Relaxed point defects in Ti5N2 (C2/c)

Each is one defect in a periodic cell, named by the atoms that it adds and removes. Nearby atoms may have rearranged, and its site needn't be the most stable one. Unless it was free, the lattice is the bulk crystal's, which may come from another functional.

V in place of one Ti atom (N24Ti59V, net moment 0.4 μB), relaxed in r2SCAN:
84
Lattice="5.2289 -7.4802 5.5707 5.2289 7.4802 5.5707 -13.2579 0 -0.0312" pbc="T T T"
Ti -10.711 -0.325 0.717
N -8.877 -1.287 1.074
N -2.253 1.208 1.082
Ti -0.352 0.346 1.382
N -5.081 -1.28 1.671
N 1.546 1.207 1.686
Ti -3.245 -0.326 2.026
Ti -9.878 2.168 2.016
Ti 0.672 -2.194 2.671
Ti -5.955 0.298 2.655
Ti 0.655 2.76 2.697
Ti -2.076 -2.784 2.888
Ti -8.703 -0.294 2.867
Ti -2.071 2.192 2.868
Ti 1.842 -4.659 3.525
Ti -4.785 -2.163 3.516
Ti 1.847 0.323 3.53
Ti -4.781 2.82 3.509
N -9.579 -3.702 3.85
N -2.943 -1.203 3.87
N -9.579 1.283 3.855
N -2.945 3.77 3.867
Ti -1.052 -5.339 4.163
Ti -7.679 -2.846 4.151
Ti -1.049 -0.305 4.17
Ti -7.681 2.141 4.153
Ti -1.048 4.615 4.18
N -5.78 -3.702 4.448
N 0.844 -1.201 4.461
N -5.778 1.287 4.45
N 0.834 3.751 4.484
Ti -3.945 -4.66 4.805
Ti 2.684 -2.167 4.82
Ti -3.946 0.325 4.804
Ti 2.665 2.798 4.838
Ti -3.944 5.306 4.804
Ti -6.658 -5.279 5.434
Ti -0.027 -2.777 5.447
Ti -6.652 -0.296 5.435
Ti -6.656 4.694 5.431
Ti -0.026 7.177 5.442
V -0.024 2.231 5.485
Ti -2.717 2.765 5.649
Ti -2.776 -7.186 5.659
Ti 3.853 -4.69 5.674
Ti -2.773 -2.192 5.665
Ti 3.865 0.289 5.678
Ti 3.849 5.278 5.675
Ti 1.14 -5.311 6.3
Ti -5.485 -2.82 6.291
Ti 1.147 -0.301 6.291
Ti -5.475 2.171 6.289
Ti 1.131 4.648 6.32
N -3.649 -3.777 6.647
N -3.642 1.215 6.644
N 2.981 -1.283 6.66
N 2.977 3.705 6.664
Ti -1.75 -4.632 6.945
Ti -1.739 0.368 6.932
Ti -1.75 5.34 6.946
Ti 4.881 -2.151 6.961
Ti 4.877 2.846 6.96
N 0.15 -3.773 7.239
N 0.152 1.231 7.223
N 6.778 -1.289 7.263
N 6.777 3.705 7.254
Ti 1.985 -2.817 7.595
Ti -4.641 -0.329 7.583
Ti 1.994 2.169 7.603
Ti -4.646 4.662 7.581
Ti -0.724 -2.193 8.223
Ti 5.905 0.292 8.24
Ti -0.723 2.801 8.216
Ti -3.475 -2.795 8.442
Ti -3.473 2.195 8.443
Ti 3.153 -0.298 8.455
Ti 7.062 -2.189 9.104
Ti 0.439 0.331 9.072
N -4.356 -1.219 9.421
N 2.279 1.283 9.438
Ti -2.453 -0.356 9.719
N -0.548 -1.207 10.016
N 6.077 1.282 10.032
Ti 7.912 0.322 10.387

V in place of one N atom (N23Ti60V), relaxed in r2SCAN:
84
Lattice="5.2289 -7.4802 5.5707 5.2289 7.4802 5.5707 -13.2579 0 -0.0312" pbc="T T T"
Ti -10.717 -0.356 0.756
N -8.872 -1.281 1.088
N -2.297 1.183 1.065
Ti -0.636 -0.033 1.209
N -5.103 -1.281 1.663
Ti -3.294 -0.336 2.026
Ti -9.828 2.155 2.027
V 0.722 1.212 2.287
Ti 0.62 3.257 2.506
Ti 0.726 -2.163 2.661
Ti -5.951 0.309 2.651
Ti -2.05 -2.773 2.857
Ti -8.67 -0.307 2.899
Ti -2.015 2.124 2.898
Ti 1.856 -4.655 3.531
Ti -4.789 -2.168 3.51
Ti -4.755 2.811 3.507
Ti 2.019 0.197 3.731
N -9.561 -3.725 3.874
N -2.944 -1.217 3.859
N -9.51 1.315 3.881
N -2.919 3.744 3.866
Ti -7.65 2.17 4.148
Ti -1.05 -5.327 4.165
Ti -7.66 -2.887 4.169
Ti -1.007 -0.401 4.161
Ti -1.072 4.663 4.194
N -5.762 -3.718 4.438
N -5.752 1.295 4.446
N 0.871 -1.288 4.513
N 0.858 3.826 4.47
Ti -3.936 -4.66 4.791
Ti -3.916 0.328 4.794
Ti 2.687 2.862 4.777
Ti -3.933 5.303 4.806
Ti 2.727 -2.2 4.865
Ti -6.668 -5.323 5.319
Ti 0.005 2.171 5.348
Ti -6.632 -0.279 5.404
Ti -6.644 4.695 5.431
Ti -0.048 7.193 5.432
Ti -0.018 -2.833 5.459
Ti -2.757 -2.202 5.649
Ti 3.832 5.25 5.607
Ti -2.782 -7.175 5.67
Ti 3.897 -4.752 5.699
Ti 3.869 0.331 5.728
Ti -2.742 2.793 5.666
Ti 1.142 -5.318 6.295
Ti -5.463 -2.79 6.261
Ti 1.148 -0.366 6.349
Ti -5.462 2.182 6.285
Ti 1.133 4.663 6.307
N -3.647 -3.786 6.626
N -3.625 1.22 6.634
N 2.98 3.697 6.64
N 2.989 -1.282 6.69
Ti -1.741 -4.636 6.946
Ti -1.728 0.364 6.935
Ti 4.905 -2.015 6.962
Ti 4.897 2.877 6.956
Ti -1.757 5.353 6.954
N -6.447 -1.226 7.201
N 0.168 1.219 7.206
N 0.175 -3.783 7.257
N 6.791 3.713 7.261
Ti 2.043 -2.859 7.606
Ti -4.623 -0.307 7.558
Ti 2 2.157 7.579
Ti -4.618 4.644 7.587
Ti -0.713 -2.198 8.216
Ti 5.91 0.358 8.202
Ti -0.705 2.801 8.179
Ti -3.482 -2.797 8.412
Ti -3.454 2.194 8.447
Ti 3.148 -0.299 8.49
Ti 7.055 -2.082 9.092
Ti 0.441 0.333 9.076
N -4.342 -1.198 9.384
N 2.281 1.291 9.436
Ti -2.42 -0.384 9.676
N -0.535 -1.205 10.027
N 6.066 1.296 10.024
Ti 7.881 0.319 10.344
